Relaxed structures: amorphous Al38La31Hf24Zr7 oxide

A learned potential made each cell by melting and quenching, and DFT then relaxed it at 0 K.

A cell of the glass, with its volume free (Al14Hf9La12O63Zr3), relaxed in r2SCAN+rVV10:
101
Lattice="10.9768 0 0 0 10.9768 0 0 0 10.9768" pbc="T T T"
O 4.01 7.693 0.104
O 2.333 3.526 0.326
O 9.309 8.957 0.257
O 4.14 10.297 0.3
La 2.877 1.244 0.448
O 8.99 1.047 0.511
O 10.661 6.26 0.517
O 10.529 3.052 0.586
La 6.761 7.271 0.745
O 5.008 5.393 0.815
O 1.282 8.559 0.793
O 6.58 2.596 1.334
Zr 8.753 3.23 1.396
Al 2.828 7.983 1.446
O 6.618 10.921 1.391
O 7.59 5.121 1.71
Hf 10.471 7.954 1.667
Hf 10.719 0.784 1.826
Al 4.98 10.136 1.798
La 1.005 4.594 1.868
Zr 5.725 4.29 2.334
O 8.497 7.572 2.32
O 1.433 1.645 2.53
O 2.436 6.611 2.493
O 5.935 8.748 2.478
O 4.524 0.728 2.627
Al 6.277 1.293 2.619
O 3.502 9.156 2.608
O 10.553 9.873 2.643
O 9.75 4.327 2.849
O 9.358 1.826 2.873
O 3.817 4.275 3.229
O 10.699 6.849 3.422
Hf 8.583 5.925 3.556
O 5.794 2.662 3.793
O 7.252 0.502 3.868
Al 4.763 8.644 3.893
La 8.153 9.329 3.986
O 6.714 5.056 4.052
La 3.366 2.176 4.215
O 4.818 6.929 4.201
O 1.354 4.471 4.319
Hf 3.172 5.881 4.323
La 1.331 9.347 4.506
La 10.238 2.825 4.831
Al 0.376 5.845 4.931
O 7.956 7.292 4.957
O 0.262 0.585 5.14
O 5.986 9.37 5.124
O 1.618 7.114 5.213
O 3.626 9.243 5.193
O 9.686 5.311 5.256
Al 7.351 1.126 5.452
O 7.911 2.754 5.604
Hf 6.318 3.899 5.609
O 10.164 9.117 5.793
O 4.449 3.33 5.983
Al 4.735 10.372 6.066
O 3.225 0.516 6.341
O 8.545 0.201 6.407
O 5.965 0.764 6.443
O 3.606 6.032 6.358
Al 10.305 10.779 6.409
La 5.59 7.385 6.622
O 0.76 5.476 6.809
O 7.01 5.383 6.899
La 9.292 7.122 6.875
O 1.707 9.02 7.113
O 10.382 2.882 7.24
Hf 2.154 7.035 7.405
O 7.591 8.501 7.503
Al 2.071 10.701 7.471
Al 0.658 3.97 7.654
O 5.231 9.821 7.73
O 0.364 0.178 7.837
Hf 7.274 10.385 7.903
La 4.282 2.076 7.965
O 2.096 3.065 8.276
O 6.271 3.2 8.39
O 3.77 7.764 8.418
Hf 7.254 4.88 8.841
O 0.428 7.249 8.803
O 9.034 10.477 9.047
O 2.885 10.74 9.04
O 8.962 5.929 9.073
La 10.074 1.906 9.442
O 0.367 4.467 9.373
O 2.954 5.543 9.362
O 6.904 0.775 9.511
O 5.922 6.156 9.498
Zr 4.404 9.3 9.565
Al 2.108 4.105 9.723
La 0.283 9.464 9.666
Al 10.576 6.009 9.769
O 6.464 9.135 10.094
Al 6.427 2.362 10.192
O 4.666 2.263 10.285
O 7.951 3.419 10.258
Al 4.303 6.112 10.286
O 0.584 0.51 10.932
Hf 7.912 10.454 10.878

A cell of the glass, with its volume free (Al15Hf9La11O61Zr2), relaxed in r2SCAN+rVV10:
98
Lattice="10.7414 0 0 0 10.7414 0 0 0 10.7414" pbc="T T T"
O 2.736 6.709 0.212
O 4.284 2.144 0.458
La 2.874 0.324 0.723
O 6.612 0.744 0.664
Al 1.422 7.905 0.913
O 4.357 4.865 0.959
O 0.459 6.418 1.115
Hf 8.316 2.048 1.286
O 6.813 8.768 1.265
O 6.672 3.381 1.429
Hf 2.091 5.039 1.373
La 4.892 7.297 1.477
Al 4.575 3.24 1.735
O 7.174 5.902 1.704
O 0.034 8.897 1.773
O 8.873 0.184 1.904
O 2.657 8.662 1.969
O 1.051 0.861 2.23
La 9.134 6.987 2.206
O 4.269 0.344 2.449
O 2.899 3.406 2.526
O 9.647 2.836 2.592
Al 6.656 4.591 2.818
O 0.744 4.613 2.911
La 6.595 10.349 3.041
O 2.807 6.118 3.106
Hf 10.306 10.276 3.209
Hf 0.953 2.594 3.325
O 5.269 3.259 3.421
O 7.609 1.68 3.618
O 5.421 5.692 3.603
O 8.632 8.886 3.585
Al 2.901 8.454 3.728
O 4.716 8.3 3.832
Al 3.622 0.679 4.014
Al 1.18 5.915 4.053
O 7.723 4.189 4.173
Al 9.099 2.606 4.358
Zr 3.872 4.526 4.404
O 10.252 6.633 4.378
O 10.396 1.229 4.452
O 2.663 10.023 4.48
O 2.469 1.915 4.588
O 5.213 0.758 4.798
Al 5.436 7.011 4.79
O 1.791 7.51 4.869
O 10.71 9.457 5.002
Hf 6.422 2.449 5.101
O 10.575 3.552 5.234
O 7.092 7.153 5.24
O 2.062 4.916 5.341
Al 8.109 8.619 5.262
O 7.218 10.076 5.452
O 4.225 6.264 5.817
Al 0 7.87 5.817
O 8.273 2.651 6.039
O 4.78 3.437 5.99
La 8.774 5.378 5.97
La 1.388 0.276 6.14
Al 5.739 10.5 6.313
O 9.066 8.043 6.634
Hf 2.431 6.766 6.728
O 0.26 6.128 6.822
O 3.968 0.031 6.874
Hf 1.051 3.872 6.874
O 6.258 1.397 6.96
O 1.18 8.497 7.145
O 2.308 2.381 7.303
O 5.869 9.032 7.426
Hf 4.333 2.07 7.584
La 8.525 1.426 8.036
O 2.202 5.181 8.014
O 8.174 5.86 8.151
O 3.469 7.637 8.182
O 10.424 3.406 8.308
O 10.387 10.525 8.353
Zr 7.451 7.818 8.458
Al 0.988 9.41 8.626
Hf 4.184 9.503 8.558
O 5.048 3.356 8.968
O 2.383 10.353 9.004
O 4.96 0.727 9.115
La 4.014 5.492 9.34
La 10.558 6.188 9.352
O 7.498 9.789 9.373
O 6.017 6.889 9.515
O 7.402 2.49 9.772
O 8.844 7.586 10.015
Al 10.555 3.215 10.114
O 0.765 8.458 10.054
Al 5.718 1.93 10.181
La 7.252 4.867 10.206
O 4.662 9.31 10.53
O 9.789 1.695 10.565
O 9.43 4.499 10.619
La 9.525 9.863 10.619
O 1.364 3.833 10.662
Al 6.336 9.875 10.721

A cell of the glass, with its volume free (Al14Hf9La12O63Zr3), relaxed in r2SCAN+rVV10:
101
Lattice="11.0848 0 0 0 11.0848 0 0 0 11.0848" pbc="T T T"
O 2.633 3.187 0.009
O 4.515 7.71 0.125
Al 10.948 5.602 0.289
O 9.701 0.528 0.457
Hf 8.011 10.4 0.497
O 1.355 6.398 0.631
O 6.797 0.874 0.665
Al 2.028 1.697 0.696
La 8.638 2.72 0.724
O 6.124 3.571 0.83
La 3.327 5.417 0.785
O 3.451 0.679 0.883
Al 2.901 10.085 1.108
O 10.849 4.091 1.249
O 9.872 6.65 1.228
O 6.945 6.877 1.184
Al 8.344 5.881 1.268
O 1.243 9.878 1.721
O 9.43 9.657 1.92
O 6.875 9.592 1.966
Hf 10.863 0.069 2.159
O 1.156 1.684 2.203
O 8.088 4.682 2.505
La 5.141 7.82 2.53
O 4.801 5.42 2.606
La 0.654 7.637 2.556
O 3.854 9.767 2.573
O 9.71 1.885 2.695
Hf 6.129 3.972 2.911
O 2.749 6.869 2.886
O 4.534 2.628 3.047
Hf 0.122 3.298 3.046
La 5.616 0.404 3.056
Al 8.268 9.159 3.216
O 7.118 2.293 3.719
O 7.125 7.963 3.957
O 8.046 10.742 4.028
O 1.951 3.618 4.071
O 9.641 8.246 4.115
O 10.688 4.965 4.243
O 10.907 10.913 4.197
Al 3.444 2.675 4.411
Zr 8.689 1.418 4.504
O 6.399 5.002 4.688
La 3.502 5.85 4.845
La 8.57 6.119 4.929
O 1.173 8.451 4.918
O 10.662 2.408 4.967
Al 10.729 9.297 5.018
O 5.526 10.259 5.019
O 4.644 7.813 5.169
O 3.608 1.155 5.295
Al 6.185 8.691 5.279
La 3.125 9.76 5.291
O 4.199 3.676 5.697
Hf 0.621 4.099 5.878
Al 6.118 4.3 6.275
Zr 0.08 0.849 6.364
O 8.8 1.345 6.544
O 1.811 5.575 6.482
O 10.122 10.008 6.47
O 7.154 8.097 6.59
O 1.64 10.768 6.734
O 1.569 2.521 6.759
O 6.171 2.615 6.763
O 7.792 4.831 6.902
Hf 4.15 1.984 7.152
O 5.237 5.657 7.206
O 9.799 6.838 7.335
O 10.478 4.12 7.408
Al 6.261 7.052 7.639
Hf 7.442 1.607 8.062
La 1.015 7.167 8.071
O 2.729 8.828 8.098
La 8.977 9.073 8.187
O 5.637 0.813 8.339
O 0.068 0.855 8.357
Hf 9.14 5.296 8.41
O 3.881 3.541 8.501
Al 4.23 5.242 8.628
O 3.055 1.061 8.691
O 5.249 7.995 8.733
O 7.538 6.696 8.836
Hf 1.734 10.512 8.852
O 0.104 9.216 9.039
La 1.154 3.062 9.054
O 8.582 0.278 9.266
O 3.033 6.377 9.26
O 7.057 2.981 9.456
O 10.843 5.532 9.625
Al 3.649 8.165 9.556
Al 10.234 0.935 9.872
O 9.973 2.687 9.907
O 5.377 5.407 9.995
O 7.616 9.011 10.255
La 4.848 1.728 10.418
Al 6.644 4.345 10.44
Zr 6.401 7.435 10.437
O 2.874 9.559 10.479
O 0.988 0.873 10.586
O 8.244 5.033 10.739

A cell of the glass, with its volume free (Al14Hf9La12O63Zr3), relaxed in r2SCAN+rVV10:
101
Lattice="10.9802 0 0 0 10.9802 0 0 0 10.9802" pbc="T T T"
La 8.011 5.533 0.057
O 5.58 5.265 0.183
O 3.24 6.818 0.348
Al 1.932 2.873 0.526
O 3.45 3.72 0.523
O 10.256 8.798 0.645
O 2.248 1.141 0.813
La 10.868 0.087 1.004
O 5.695 8.461 0.967
O 10.433 6.075 1.096
Al 4.713 4.418 1.603
Al 9.779 7.583 1.749
La 8.04 2.199 1.822
O 5.797 3.003 1.804
O 8.04 7.344 1.821
O 1.127 3.528 1.941
Zr 4.016 7.731 1.951
O 2.759 9.47 2.049
O 8.295 4.519 2.209
Al 2.97 0.264 2.255
O 4.677 0.664 2.284
O 8.892 10.966 2.613
O 4.94 5.831 2.731
La 6.949 9.731 2.789
La 10.449 4.786 3.116
O 3.783 3.576 3.152
O 2.454 7.02 3.204
O 0.391 10.377 3.22
Al 5.087 2.132 3.284
Al 2.113 3.022 3.304
O 10.498 7.639 3.352
O 2.186 1.308 3.488
O 9.786 2.229 3.509
O 5.17 8.233 3.657
Hf 1.491 8.75 3.682
La 7.198 6.222 3.76
O 6.759 1.683 3.949
Al 10.101 0.393 4.007
O 8.069 8.293 4.382
O 1.39 3.972 4.639
O 2.873 9.81 4.696
La 3.487 5.514 4.77
Al 9.848 8.277 4.933
O 4.385 1.865 4.956
O 8.985 5.12 5.042
O 6.335 10.144 5.069
O 9.601 10.057 5.323
Hf 4.584 8.941 5.412
O 0.63 8.247 5.458
O 10.866 1.11 5.557
La 8.922 2.749 5.69
La 2.405 0.985 5.831
Hf 5.987 1.107 5.895
O 3.319 7.487 5.981
O 6.666 3.03 6.369
Al 1.136 4.199 6.422
O 6.171 7.724 6.389
Hf 7.755 9.332 6.368
O 4.429 10.706 6.524
O 7.889 0.496 6.614
O 9.165 7.855 6.574
O 1.181 5.907 6.755
Al 10.476 10.898 6.843
O 2.606 3.436 6.944
O 4.769 5.297 6.863
O 10.621 3.706 7.154
Zr 1.7 7.914 7.196
O 1.09 10.06 7.233
La 9.547 5.876 7.52
Al 5.9 6.452 7.603
Al 3.69 4.359 7.946
O 5.867 1.186 8.075
O 9.333 10.151 8.058
O 0.2 1.201 8.184
O 7.193 5.286 8.175
O 6.648 9.63 8.184
O 8.558 2.363 8.251
Hf 6.64 3.299 8.334
O 3.188 8.821 8.327
Hf 4.446 10.311 8.49
Al 1.392 0.021 8.754
Hf 7.686 0.502 8.818
O 0.231 7.49 8.813
O 3.017 0.658 8.877
O 4.766 3.431 8.945
O 3.129 5.6 9.047
Hf 10.374 2.81 9.217
O 5.503 7.197 9.207
O 9.801 4.757 9.619
Hf 9.932 8.897 9.616
O 8.364 7.556 9.732
O 1.167 3.401 10.04
O 0.553 10.151 9.978
O 6.993 2.152 10.184
Al 4.397 6.143 10.172
Zr 6.657 8.756 10.196
O 5.41 10.468 10.251
La 1.133 5.801 10.416
O 8.191 10.176 10.393
La 4.757 1.787 10.749
O 9.81 1.909 10.927

A cell of the glass, with its volume free (Al14Hf9La12O61Zr2), relaxed in r2SCAN+rVV10:
98
Lattice="10.8859 0 0 0 10.8859 0 0 0 10.8859" pbc="T T T"
La 0.935 0.417 0.027
La 6.54 2.402 0.211
O 3.198 1.631 0.364
Hf 10.725 3.564 0.415
La 3.904 7.676 0.564
O 6.707 8.112 0.635
Al 3.972 0.09 0.757
O 1.783 4.271 0.802
Al 9.662 9.347 1.131
La 7.855 6.151 1.241
O 2.612 10.062 1.298
O 8.266 10.353 1.42
O 5.37 0.415 1.732
O 0.173 2.112 1.722
O 10.08 4.879 1.821
La 0.988 6.565 1.903
O 9.542 7.782 1.907
O 0.005 10.283 1.999
Hf 6.575 9.516 2.18
O 6.01 5.358 2.424
O 4.806 8.449 2.529
O 6.904 2.468 2.575
O 3.247 6.141 2.71
Al 1.597 10.031 2.724
La 2.339 2.901 2.905
La 9.234 0.97 3.118
O 1.658 8.403 3.257
Al 5.572 1.197 3.423
O 7.114 8.125 3.545
O 2.102 0.63 3.554
O 8.355 5.602 3.551
Zr 4.883 6.722 3.641
O 6.972 0.063 3.712
Al 9.981 4.768 3.672
O 4.514 2.623 3.844
Hf 6.965 4.074 3.856
O 0.793 4.24 4.07
O 10.693 6.466 4.062
Hf 9.102 7.743 4.133
O 8.985 3.33 4.338
O 9.419 9.73 4.286
O 4.574 10.836 4.452
Al 2.907 0.09 5.054
O 5.928 5.437 5.106
O 10.094 1.043 5.431
La 1.709 7.696 5.397
O 4.182 7.664 5.369
O 6.708 2.88 5.497
La 6.241 9.558 5.565
O 1.391 10.097 5.598
Al 1.412 4.489 5.729
O 8.113 7.135 5.809
Al 10.415 10.132 5.781
O 2.059 2.874 5.862
O 2.935 5.411 6.009
O 10.349 8.257 5.963
Hf 8.534 2.176 6.183
La 4.406 3.094 6.312
Al 6.846 6.008 6.54
O 7.593 0.426 6.559
O 3.359 0.627 6.652
O 0.342 5.429 6.835
O 5.988 7.437 7.192
Hf 4.115 6.594 7.29
Hf 9.592 6.939 7.263
La 0.969 1.482 7.382
O 9.93 2.956 7.442
O 8.23 5.341 7.483
O 10.311 10.432 7.59
O 5.432 4.914 7.656
O 5.571 10.27 7.737
O 2.875 7.98 7.887
O 7.505 2.457 8.137
Al 6.889 0.728 8.207
O 3.204 2.225 8.475
O 0.401 7.364 8.461
O 8.663 8.169 8.499
Zr 3.922 0.249 8.587
Al 0.865 5.629 8.582
Hf 8.746 3.878 8.848
O 2.467 5.032 8.85
Al 9.344 9.776 8.87
O 1.986 10.278 9.03
Al 1.647 8.477 9.091
La 6.434 8.619 9.242
O 5.558 1.3 9.334
O 7.876 10.632 9.276
Al 5.594 5.086 9.426
O 4.875 6.688 9.504
O 10.418 4.964 9.583
O 0.877 2.491 9.805
O 7.226 4.867 10.049
Hf 2.836 3.407 10.064
O 4.476 9.865 10.332
O 4.752 3.935 10.437
O 10.239 9.563 10.369
O 8.897 2.885 10.669
O 1.782 7.73 10.709

A cell of the glass, with its volume free (Al15Hf9La11O63Zr3), relaxed in r2SCAN+rVV10:
101
Lattice="11.0651 0 0 0 11.0651 0 0 0 11.0651" pbc="T T T"
La 8.536 4.439 0.152
O 6.095 4.525 0.203
O 0.195 6.857 0.216
O 2.993 10.354 0.16
Al 5.469 6.179 0.29
O 6.868 7.283 0.27
Al 4.778 3.407 0.404
O 6.987 0.134 0.47
O 3.759 6.764 0.465
O 9.447 8.586 0.603
Hf 7.493 9.196 0.828
O 5.105 9.259 1.015
La 10.008 1.236 1.172
O 10.534 3.486 1.315
O 0.523 9.842 1.283
La 1.407 4.85 1.421
Al 11.005 8.126 1.579
O 8.092 2.432 1.785
Al 3.831 10.397 1.856
O 4.609 3.07 2.099
O 8.46 5.505 2.144
O 5.551 6.212 2.202
O 2.568 0.702 2.306
O 8.496 10.583 2.252
O 1.493 7.357 2.364
Zr 3.693 7.238 2.451
O 5.045 0.446 2.551
Hf 7 0.96 2.577
O 7.46 8.279 2.734
Al 7.205 6.535 2.759
Al 3.849 1.73 2.877
O 3.141 5.43 3.009
O 3.241 9.251 3.094
O 10.355 8.369 3.281
O 0.234 5.117 3.359
La 1.028 10.466 3.535
O 10.306 1.263 3.57
La 9.42 3.889 3.597
La 4.971 4.424 4.037
Hf 8.7 9.432 4.013
O 6.559 2.419 4.091
Zr 0.648 6.799 4.333
O 6.957 5.921 4.432
O 3.568 2.379 4.453
O 4.579 7.593 4.505
O 7.264 10.973 4.457
O 1.487 8.677 5.031
Al 3.308 8.804 4.96
Al 6.65 1.285 5.433
O 10.642 3.204 5.538
O 2.091 5.951 5.51
O 8.039 8.3 5.498
O 9.952 10.261 5.466
O 1.234 0.672 5.634
Hf 10.336 1.294 5.626
O 3.678 10.355 5.609
O 10.279 6.293 5.652
Hf 6.293 7.373 5.714
Hf 3.264 1.284 6.098
O 8.219 1.665 6.25
O 5.303 1.058 6.522
O 5.004 5.78 6.5
Al 3.324 6.387 6.654
O 3.28 8.148 6.76
O 5.987 9.025 6.932
La 0.915 4.356 7.097
O 2.847 2.814 7.247
La 0.748 9.74 7.161
Hf 9.359 6.363 7.386
O 7.236 6.611 7.513
La 8.022 10.102 7.463
O 9.304 4.379 7.628
Hf 4.274 9.789 7.622
O 10.372 0.855 7.749
O 2.729 0.069 7.933
O 9.724 8.52 7.883
Zr 8.141 2.715 8.038
Al 5.911 5.401 7.992
O 2.839 5.55 8.085
O 6.539 3.812 8.177
O 0.054 6.471 8.486
O 7.396 0.946 8.781
O 0.806 3.118 9.041
Al 10.781 1.793 9.195
O 3.721 8.567 9.209
La 2.861 2.09 9.423
O 5.599 6.355 9.434
O 5.215 10.552 9.377
Al 7.149 7.277 9.53
O 8.706 6.387 9.59
O 0.779 9.09 9.615
La 2.242 6.864 9.707
O 7.753 8.956 9.663
O 9.277 2.465 9.858
Hf 10.091 7.891 9.855
Al 6.238 0.753 10.061
O 0.595 0.771 10.362
O 5.095 1.993 10.491
Al 4.363 9.503 10.503
Al 1.27 10.28 10.832
O 3.137 3.888 10.986
